Relaxed structures from a DFT study of the Si vacancy at the C core of the Frank partial of vacancy type in SiC (P63mc)

They can include metastable forms and reference structures, such as a clean host or a free molecule. Learned potentials proposed many of the starting structures, and made any amorphous part.

The defect in the dipole's cell (C360Si359, charge -1, net moment 1 μB), relaxed in r2SCAN:
719
Lattice="15.9459 -19.0004 0.0069 16.0182 19.0004 0.1043 0 0 12.3107" pbc="T T T"
C 15.935 -9.072 0.032
Si 19.474 -8.436 0.049
Si 10.652 -5.57 0.022
C 21.253 -8.999 0.051
C 14.189 -6.481 0.052
C 19.478 -6.547 0.072
Si 15.974 -5.923 0.069
Si 21.232 -5.867 0.074
C 16.018 -4.053 0.106
C 21.247 -4 0.094
C 10.685 -3.711 0.074
Si 17.781 -3.434 0.11
Si 12.503 -3.282 0.109
C 17.855 -1.561 0.15
C 9.088 2.963 0.066
Si 10.759 3.747 0.13
Si 21.251 3.987 0.145
Si 16.034 4.06 0.148
C 10.723 5.627 0.103
Si 7.142 5.732 0.062
C 21.281 5.848 0.106
C 16.019 5.935 0.119
Si 12.47 6.386 0.111
Si 17.775 6.571 0.113
C 7.133 7.65 0.061
C 12.478 8.266 0.092
C 17.773 8.464 0.089
Si 10.666 8.682 0.082
Si 15.996 9.081 0.089
C 12.563 -1.442 0.19
Si 16.109 -0.926 0.16
Si 21.35 -0.915 0.15
Si 10.792 -0.688 0.248
C 16.115 0.938 0.19
C 10.984 1.063 0.229
Si 14.371 1.56 0.199
Si 19.535 1.551 0.22
C 14.3 3.422 0.155
C 19.496 3.421 0.154
C 21.273 0.915 0.303
Si 6.439 0.236 1.247
C 25.258 0.458 1.346
C 7.983 -3.347 1.427
C 2.628 -2.906 1.448
Si 4.461 -2.314 1.427
C 4.528 -0.367 1.36
Si 0.799 0.321 1.429
C 16.793 -16.756 1.471
C 18.628 -14.205 1.52
C 13.238 -14.038 1.501
Si 15.038 -13.489 1.514
Si 20.422 -13.528 1.545
C 15.045 -11.57 1.543
C 9.734 -11.101 1.52
Si 13.289 -10.821 1.537
C 7.944 -8.393 1.505
Si 11.513 -8.145 1.541
C 6.157 -5.69 1.482
Si 7.963 -5.24 1.47
Si 24.223 -1.105 1.539
C 30.897 -0.307 1.54
Si 27.187 0.53 1.48
C 6.397 2.258 1.48
Si 2.683 2.871 1.471
C 20.406 -11.594 1.572
Si 18.614 -11 1.561
C 18.598 -9.098 1.581
C 13.265 -8.929 1.556
C 23.926 -8.748 1.598
Si 16.83 -8.455 1.577
Si 22.12 -8.309 1.594
C 16.839 -6.565 1.604
C 22.115 -6.439 1.61
C 11.512 -6.264 1.56
Si 18.605 -5.936 1.613
Si 13.328 -5.814 1.588
Si 23.863 -5.712 1.6
C 18.638 -4.062 1.642
C 13.375 -3.962 1.631
C 23.839 -3.891 1.598
Si 15.16 -3.404 1.646
Si 20.388 -3.404 1.641
Si 9.802 -3.016 1.616
Si 25.493 -2.977 1.592
C 29.109 -2.932 1.567
C 27.369 2.52 1.563
Si 29.193 3.025 1.576
Si 8.124 3.228 1.573
Si 23.881 3.798 1.577
C 8.054 5.194 1.604
C 23.937 5.644 1.589
Si 25.758 6.002 1.602
Si 9.792 6.091 1.628
Si 20.419 6.505 1.643
C 9.803 7.984 1.622
Si 7.989 8.369 1.6
C 15.13 8.429 1.632
C 20.421 8.387 1.622
Si 23.996 8.72 1.61
Si 13.334 8.946 1.627
Si 18.658 9.074 1.624
C 13.322 10.847 1.606
C 18.641 10.972 1.606
Si 11.512 11.299 1.599
Si 22.2 11.406 1.604
Si 16.859 11.633 1.604
C 11.495 13.216 1.588
C 16.839 13.555 1.584
Si 13.217 14.089 1.581
Si 18.637 14.17 1.579
Si 14.973 16.755 1.556
C 15.236 -1.54 1.688
C 20.48 -1.544 1.682
Si 13.492 -0.889 1.705
Si 18.718 -0.935 1.691
C 13.532 0.948 1.744
C 18.69 0.929 1.748
Si 16.949 1.565 1.726
C 11.696 3.362 1.704
C 16.899 3.442 1.691
C 22.096 3.357 1.689
Si 13.417 4.002 1.691
Si 18.643 4.055 1.688
C 13.386 5.855 1.657
C 18.646 5.931 1.656
Si 15.132 6.542 1.654
C 9.839 -1.178 1.828
Si 11.768 1.544 1.751
Si 22.166 1.512 1.881
C 8.677 -0.301 2.342
C 7.248 -0.671 2.7
Si 24.479 1.273 2.833
Si 7.135 -2.584 2.93
Si 3.584 0.297 2.921
C 14.047 -16.692 3.006
Si 15.883 -16.1 3.015
C 15.92 -14.174 3.048
Si 12.387 -13.298 3.045
Si 8.846 -7.855 3.044
C 8.827 -5.96 3.027
Si 5.295 -4.974 3.013
C 5.313 -3.05 2.979
C 1.726 -0.329 2.958
C 28.061 -0.27 3.041
C 3.606 2.229 2.999
Si 5.437 2.895 3.019
Si 17.723 -13.56 3.062
C 17.721 -11.639 3.093
C 12.387 -11.384 3.072
Si 15.946 -10.969 3.087
Si 21.273 -10.893 3.118
Si 10.64 -10.57 3.062
C 15.935 -9.072 3.109
C 21.254 -9 3.128
C 10.601 -8.68 3.073
Si 14.176 -8.36 3.1
Si 19.474 -8.437 3.126
Si 24.799 -8.042 3.138
C 14.188 -6.48 3.125
C 19.477 -6.547 3.149
C 24.798 -6.169 3.138
Si 15.974 -5.923 3.144
Si 10.654 -5.571 3.1
Si 26.52 -5.268 3.134
Si 22.985 -3.318 3.136
C 26.49 -3.336 3.128
Si 28.157 -2.333 3.101
C 23.149 -1.421 3.11
Si 29.965 0.355 3.075
C 24.702 3.091 3.094
Si 26.548 3.324 3.112
C 5.398 4.861 3.075
C 26.606 5.246 3.137
Si 7.139 5.727 3.125
Si 23.078 6.326 3.14
C 7.134 7.646 3.135
C 23.08 8.2 3.148
C 10.665 10.565 3.14
C 21.302 10.839 3.146
C 15.976 10.983 3.147
Si 14.176 11.554 3.141
Si 19.533 11.577 3.143
C 14.147 13.496 3.123
C 19.515 13.489 3.124
Si 15.928 14.187 3.119
C 15.902 16.116 3.098
Si 17.729 16.747 3.088
Si 21.232 -5.867 3.151
C 16.017 -4.052 3.178
C 21.247 -4 3.171
C 10.696 -3.71 3.152
Si 17.781 -3.434 3.185
Si 12.532 -3.324 3.181
C 17.854 -1.561 3.222
Si 16.106 -0.929 3.228
Si 21.35 -0.915 3.227
C 9.005 2.875 3.19
C 14.301 3.418 3.235
C 19.496 3.421 3.231
Si 10.746 3.76 3.219
Si 21.251 3.987 3.223
Si 16.035 4.059 3.227
C 10.697 5.619 3.188
C 21.28 5.848 3.184
C 16.017 5.933 3.198
Si 12.464 6.38 3.189
Si 17.775 6.57 3.191
C 12.473 8.26 3.17
C 17.773 8.463 3.168
Si 10.663 8.681 3.158
Si 21.323 8.951 3.157
Si 15.995 9.079 3.167
C 12.659 -1.5 3.259
Si 10.946 -0.854 3.308
C 11.025 0.928 3.342
C 16.111 0.935 3.262
Si 14.367 1.557 3.268
Si 19.535 1.55 3.297
C 21.273 0.915 3.38
Si 9.214 1.047 3.457
Si 6.34 0.194 4.324
C 4.485 -0.375 4.438
C 25.258 0.458 4.424
C 16.792 -16.756 4.548
C 7.988 -3.34 4.503
C 2.619 -2.911 4.528
Si 4.447 -2.325 4.505
Si 0.796 0.321 4.506
Si 2.68 2.871 4.546
C 18.627 -14.205 4.597
C 13.238 -14.038 4.579
Si 15.039 -13.489 4.591
Si 20.42 -13.526 4.62
C 15.046 -11.57 4.621
C 20.406 -11.593 4.648
C 9.734 -11.101 4.598
Si 18.613 -10.999 4.638
Si 13.29 -10.821 4.615
C 13.267 -8.928 4.633
C 7.945 -8.393 4.583
Si 11.513 -8.146 4.619
C 11.515 -6.265 4.638
C 6.159 -5.687 4.559
Si 7.966 -5.237 4.551
C 29.108 -2.933 4.645
Si 24.223 -1.105 4.617
C 30.896 -0.307 4.617
Si 27.187 0.53 4.557
C 6.359 2.27 4.557
C 27.37 2.52 4.641
Si 14.972 16.754 4.634
C 18.598 -9.097 4.658
C 23.925 -8.748 4.675
Si 16.829 -8.455 4.654
Si 22.118 -8.308 4.672
C 16.838 -6.564 4.68
C 22.115 -6.438 4.687
Si 18.604 -5.935 4.69
Si 13.332 -5.825 4.67
Si 23.863 -5.712 4.677
C 18.637 -4.062 4.718
C 13.386 -3.977 4.715
C 23.839 -3.891 4.675
Si 15.169 -3.411 4.725
Si 20.388 -3.405 4.718
Si 9.806 -3.008 4.694
Si 25.493 -2.977 4.67
Si 29.193 3.025 4.654
Si 8.05 3.304 4.699
Si 23.881 3.798 4.654
C 8.038 5.217 4.689
C 23.937 5.644 4.667
C 13.377 5.847 4.735
C 18.646 5.93 4.734
Si 25.758 6.002 4.68
Si 9.784 6.1 4.716
Si 15.129 6.538 4.732
Si 20.419 6.505 4.721
C 9.8 7.986 4.702
Si 7.985 8.371 4.676
C 15.127 8.425 4.71
C 20.421 8.387 4.701
Si 23.997 8.72 4.688
Si 13.332 8.943 4.705
Si 18.657 9.073 4.704
C 13.321 10.844 4.684
C 18.641 10.97 4.687
Si 11.511 11.299 4.677
Si 22.201 11.407 4.683
Si 16.857 11.631 4.682
C 11.495 13.216 4.666
C 16.837 13.553 4.663
Si 13.216 14.088 4.658
Si 18.633 14.166 4.657
C 15.26 -1.548 4.77
C 20.48 -1.544 4.759
Si 13.528 -0.907 4.793
Si 18.717 -0.936 4.767
C 13.555 0.933 4.822
C 18.689 0.928 4.824
Si 16.949 1.563 4.8
C 11.683 3.328 4.773
C 16.9 3.44 4.768
C 22.097 3.357 4.766
Si 13.413 3.993 4.765
Si 18.644 4.054 4.765
C 9.935 -1.175 4.895
Si 11.812 1.511 4.862
Si 22.166 1.511 4.958
C 8.757 -0.074 5.163
C 7.286 -0.572 5.713
Si 24.479 1.273 5.91
Si 7.177 -2.519 5.994
C 1.719 -0.329 6.038
Si 3.568 0.297 6.006
C 14.047 -16.693 6.084
Si 15.883 -16.1 6.093
C 15.921 -14.175 6.126
Si 17.723 -13.56 6.14
Si 12.388 -13.298 6.123
C 12.388 -11.384 6.15
Si 10.64 -10.57 6.14
Si 8.847 -7.853 6.123
C 8.83 -5.957 6.105
Si 5.31 -4.955 6.09
C 5.341 -3.013 6.054
C 28.061 -0.27 6.119
C 3.595 2.23 6.08
Si 5.418 2.899 6.104
C 17.721 -11.639 6.17
Si 15.947 -10.969 6.165
Si 21.269 -10.888 6.196
C 15.936 -9.073 6.187
C 21.252 -8.997 6.206
C 10.601 -8.68 6.151
Si 14.178 -8.362 6.18
Si 19.473 -8.435 6.204
Si 24.798 -8.041 6.216
C 14.191 -6.484 6.207
C 19.476 -6.546 6.227
C 24.798 -6.169 6.215
Si 15.976 -5.925 6.224
Si 21.231 -5.866 6.229
Si 10.657 -5.569 6.178
Si 26.52 -5.268 6.211
C 21.246 -3.999 6.249
C 10.701 -3.707 6.229
Si 22.985 -3.318 6.213
C 26.49 -3.336 6.206
Si 28.157 -2.333 6.179
C 23.148 -1.421 6.188
Si 29.965 0.355 6.153
C 24.702 3.091 6.172
Si 26.548 3.324 6.19
C 5.392 4.866 6.154
C 26.606 5.246 6.214
Si 7.127 5.744 6.214
Si 23.078 6.326 6.217
C 7.13 7.654 6.214
C 23.08 8.2 6.226
C 12.472 8.259 6.248
C 17.772 8.462 6.246
Si 10.662 8.684 6.237
Si 21.324 8.952 6.235
Si 15.994 9.078 6.245
C 10.664 10.567 6.218
C 21.304 10.841 6.225
C 15.975 10.982 6.225
Si 14.175 11.553 6.219
Si 19.538 11.582 6.221
C 14.146 13.495 6.201
C 19.525 13.501 6.2
Si 15.927 14.187 6.198
C 15.9 16.116 6.177
Si 17.725 16.747 6.168
C 16.021 -4.055 6.259
Si 17.784 -3.435 6.264
Si 12.539 -3.329 6.261
C 17.862 -1.563 6.303
C 12.681 -1.505 6.342
Si 16.119 -0.931 6.312
Si 21.349 -0.915 6.305
C 16.119 0.933 6.341
C 8.996 2.872 6.268
C 14.299 3.415 6.308
C 19.497 3.42 6.308
Si 10.74 3.751 6.3
Si 21.252 3.987 6.3
Si 16.035 4.057 6.302
C 10.695 5.612 6.264
C 21.281 5.848 6.261
C 16.016 5.932 6.274
Si 12.463 6.378 6.268
Si 17.774 6.57 6.269
Si 10.97 -0.86 6.395
C 11.044 0.927 6.439
Si 19.535 1.549 6.373
Si 14.381 1.554 6.351
C 21.273 0.914 6.457
Si 9.225 1.035 6.572
Si 6.364 0.228 7.394
C 4.497 -0.362 7.511
C 25.258 0.458 7.502
C 16.791 -16.756 7.628
C 6.163 -5.679 7.636
Si 7.969 -5.226 7.626
C 7.995 -3.321 7.575
C 2.627 -2.905 7.604
Si 4.458 -2.31 7.582
Si 0.797 0.321 7.587
Si 27.187 0.53 7.635
C 6.36 2.282 7.635
Si 2.678 2.872 7.629
C 18.626 -14.205 7.676
C 13.239 -14.038 7.657
Si 15.039 -13.489 7.669
Si 20.417 -13.524 7.702
C 15.046 -11.57 7.699
C 20.405 -11.591 7.727
C 9.734 -11.101 7.675
Si 18.612 -10.999 7.717
Si 13.29 -10.821 7.693
C 18.597 -9.097 7.736
C 13.267 -8.928 7.712
Si 16.829 -8.455 7.733
C 7.945 -8.391 7.66
Si 11.514 -8.146 7.696
C 11.516 -6.266 7.715
Si 13.334 -5.826 7.75
Si 25.493 -2.977 7.747
C 29.108 -2.932 7.723
Si 24.222 -1.105 7.694
C 30.896 -0.307 7.697
C 27.37 2.52 7.718
Si 29.194 3.025 7.732
Si 23.881 3.798 7.732
C 23.937 5.644 7.744
C 11.495 13.217 7.744
C 16.84 13.556 7.739
Si 13.216 14.089 7.736
Si 18.638 14.172 7.735
Si 14.972 16.755 7.713
C 23.924 -8.744 7.753
Si 22.117 -8.307 7.75
C 16.838 -6.564 7.761
C 22.114 -6.437 7.765
Si 18.604 -5.935 7.77
Si 23.862 -5.712 7.755
C 18.637 -4.062 7.798
C 13.389 -3.978 7.796
C 23.839 -3.891 7.753
Si 15.172 -3.412 7.806
Si 20.388 -3.405 7.797
Si 9.812 -3.002 7.774
C 20.481 -1.544 7.839
Si 18.718 -0.937 7.849
Si 8.053 3.311 7.785
C 11.689 3.331 7.846
C 16.903 3.44 7.843
C 22.096 3.356 7.844
Si 13.417 3.995 7.843
Si 18.645 4.054 7.842
C 8.036 5.224 7.766
C 13.38 5.848 7.811
C 18.647 5.93 7.811
Si 25.758 6.002 7.758
Si 9.784 6.103 7.795
Si 15.131 6.539 7.809
Si 20.419 6.506 7.798
C 9.8 7.989 7.777
Si 7.984 8.375 7.756
C 15.128 8.426 7.787
C 20.421 8.388 7.778
Si 23.997 8.721 7.766
Si 13.332 8.944 7.783
Si 18.658 9.076 7.78
C 13.321 10.845 7.761
C 18.643 10.974 7.763
Si 11.511 11.3 7.755
Si 22.203 11.412 7.76
Si 16.859 11.634 7.759
C 15.267 -1.549 7.852
Si 13.539 -0.907 7.879
C 13.569 0.934 7.902
C 18.693 0.927 7.902
Si 16.954 1.563 7.88
C 9.94 -1.17 7.967
Si 11.828 1.515 7.954
Si 22.165 1.511 8.035
C 8.765 -0.053 8.234
C 7.285 -0.559 8.785
Si 24.479 1.273 8.988
C 5.345 -3.008 9.13
Si 7.18 -2.509 9.07
C 1.729 -0.327 9.118
Si 3.586 0.302 9.088
C 14.047 -16.692 9.162
Si 15.883 -16.1 9.173
C 15.92 -14.174 9.204
Si 17.723 -13.56 9.22
Si 12.387 -13.298 9.201
C 17.721 -11.639 9.249
C 12.387 -11.384 9.227
Si 15.947 -10.969 9.243
Si 10.64 -10.569 9.218
C 10.601 -8.679 9.229
Si 8.847 -7.851 9.199
C 8.83 -5.954 9.18
Si 5.312 -4.95 9.168
C 28.061 -0.269 9.197
Si 29.966 0.355 9.232
C 3.602 2.233 9.161
Si 5.428 2.902 9.189
C 24.702 3.091 9.25
C 5.394 4.868 9.234
Si 17.732 16.75 9.246
Si 21.269 -10.887 9.275
C 15.935 -9.072 9.265
C 21.251 -8.996 9.284
Si 14.177 -8.36 9.26
Si 19.473 -8.435 9.282
Si 24.799 -8.041 9.294
C 14.188 -6.48 9.289
C 19.476 -6.546 9.305
C 24.798 -6.168 9.293
Si 15.974 -5.923 9.304
Si 21.231 -5.866 9.308
Si 10.657 -5.57 9.254
Si 26.519 -5.268 9.289
C 16.018 -4.053 9.342
C 21.246 -3.999 9.328
C 10.703 -3.709 9.304
Si 17.782 -3.435 9.345
Si 12.539 -3.325 9.34
Si 22.985 -3.318 9.291
C 26.49 -3.336 9.283
Si 28.157 -2.333 9.257
C 23.149 -1.421 9.266
C 9.01 2.877 9.335
Si 26.548 3.324 9.267
C 26.606 5.246 9.292
C 10.699 5.62 9.337
Si 7.129 5.749 9.295
C 21.281 5.848 9.339
Si 23.078 6.327 9.295
Si 12.466 6.382 9.346
Si 17.776 6.572 9.345
C 7.13 7.66 9.29
C 23.08 8.2 9.303
C 12.473 8.262 9.325
C 17.773 8.464 9.323
Si 10.663 8.684 9.315
Si 21.324 8.953 9.312
Si 15.996 9.081 9.322
C 10.665 10.568 9.295
C 21.304 10.843 9.301
C 15.977 10.984 9.301
Si 14.176 11.555 9.296
Si 19.539 11.585 9.298
C 14.148 13.497 9.278
C 19.528 13.505 9.278
Si 15.929 14.189 9.275
C 15.904 16.118 9.254
C 17.857 -1.562 9.386
C 12.68 -1.502 9.418
Si 16.112 -0.93 9.399
Si 21.35 -0.915 9.383
C 16.126 0.934 9.42
Si 14.389 1.558 9.433
C 14.31 3.419 9.381
C 19.496 3.421 9.386
Si 10.751 3.761 9.376
Si 21.251 3.987 9.378
Si 16.04 4.06 9.378
C 16.02 5.935 9.351
Si 10.976 -0.85 9.469
C 11.055 0.933 9.516
C 21.273 0.915 9.536
Si 19.535 1.55 9.453
Si 9.243 1.047 9.685
Si 6.393 0.237 10.487
C 4.518 -0.362 10.598
C 25.258 0.458 10.58
C 16.793 -16.755 10.706
C 13.238 -14.038 10.735
Si 15.038 -13.489 10.747
C 7.945 -8.392 10.736
C 6.162 -5.68 10.714
Si 7.967 -5.227 10.702
C 7.994 -3.327 10.651
C 2.632 -2.902 10.683
Si 4.467 -2.307 10.661
Si 0.802 0.322 10.665
Si 27.187 0.53 10.713
C 6.381 2.279 10.714
Si 2.682 2.872 10.709
C 18.628 -14.205 10.755
Si 20.422 -13.527 10.783
C 15.045 -11.57 10.776
C 20.407 -11.593 10.806
C 9.734 -11.1 10.753
Si 18.614 -11 10.795
Si 13.289 -10.821 10.771
C 18.598 -9.097 10.814
C 13.266 -8.929 10.79
C 23.925 -8.746 10.832
Si 16.829 -8.455 10.811
Si 22.119 -8.308 10.828
Si 11.513 -8.144 10.774
C 16.839 -6.565 10.838
C 22.115 -6.438 10.843
C 11.513 -6.264 10.794
Si 18.605 -5.935 10.848
Si 13.328 -5.815 10.832
Si 23.863 -5.712 10.833
C 23.839 -3.891 10.831
Si 9.813 -3.016 10.849
Si 25.493 -2.977 10.825
C 29.109 -2.932 10.8
Si 24.223 -1.105 10.772
C 30.898 -0.306 10.774
C 27.369 2.52 10.796
Si 29.193 3.025 10.81
Si 23.881 3.798 10.81
C 8.041 5.233 10.835
C 23.937 5.644 10.822
Si 25.758 6.002 10.835
Si 7.987 8.371 10.835
Si 23.996 8.721 10.843
C 13.322 10.847 10.838
C 18.643 10.975 10.84
Si 11.512 11.3 10.833
Si 22.202 11.412 10.838
Si 16.86 11.635 10.837
C 11.495 13.217 10.821
C 16.842 13.557 10.817
Si 13.217 14.089 10.814
Si 18.64 14.174 10.812
Si 14.974 16.755 10.79
C 18.638 -4.062 10.877
C 13.376 -3.963 10.884
Si 15.161 -3.405 10.888
Si 20.388 -3.405 10.875
C 15.242 -1.543 10.938
C 20.481 -1.544 10.917
Si 18.718 -0.936 10.927
Si 8.101 3.304 10.872
C 11.715 3.36 10.905
C 16.9 3.442 10.923
C 22.096 3.357 10.922
Si 13.427 4.006 10.914
Si 18.644 4.055 10.921
C 13.39 5.858 10.887
C 18.647 5.931 10.889
Si 9.792 6.102 10.876
Si 15.135 6.544 10.886
Si 20.419 6.506 10.875
C 9.803 7.99 10.854
C 15.131 8.43 10.864
C 20.421 8.388 10.854
Si 13.335 8.946 10.86
Si 18.659 9.077 10.858
C 9.892 -1.179 11.008
Si 13.502 -0.89 10.972
C 13.569 0.946 10.972
C 18.691 0.929 10.983
Si 11.823 1.546 11.032
Si 16.951 1.565 10.962
Si 22.165 1.512 11.114
C 8.723 -0.184 11.151
C 7.386 -0.546 11.88
Si 24.479 1.273 12.066
C 14.047 -16.692 12.239
Si 15.883 -16.1 12.249
Si 5.315 -4.95 12.246
C 5.353 -3.006 12.21
Si 7.195 -2.515 12.155
C 1.732 -0.327 12.195
Si 3.593 0.299 12.167
C 3.608 2.231 12.238
C 15.92 -14.174 12.281
Si 17.723 -13.56 12.296
Si 12.387 -13.298 12.278
C 17.721 -11.639 12.326
C 12.387 -11.384 12.305
Si 15.947 -10.969 12.321
Si 10.64 -10.569 12.295
C 10.6 -8.679 12.306
Si 14.176 -8.36 12.335
Si 8.845 -7.854 12.276
C 8.826 -5.96 12.257
Si 28.157 -2.333 12.334
C 23.149 -1.421 12.343
C 28.061 -0.269 12.274
Si 29.966 0.355 12.308
Si 5.443 2.89 12.263
C 24.702 3.091 12.327
Si 26.547 3.324 12.345
C 5.401 4.859 12.313
C 15.904 16.118 12.331
Si 17.732 16.75 12.323
Si 21.273 -10.891 12.353
Si 24.8 -8.042 12.372
C 24.798 -6.169 12.371
Si 26.52 -5.268 12.367
Si 22.985 -3.318 12.369
C 26.49 -3.336 12.361
C 26.606 5.246 12.37
Si 23.078 6.327 12.373
C 23.08 8.2 12.38
Si 21.323 8.952 12.389
C 10.665 10.567 12.373
C 21.304 10.84 12.378
C 15.977 10.984 12.379
Si 14.176 11.555 12.374
Si 19.539 11.584 12.376
C 14.147 13.497 12.355
C 19.528 13.505 12.356
Si 15.929 14.189 12.352
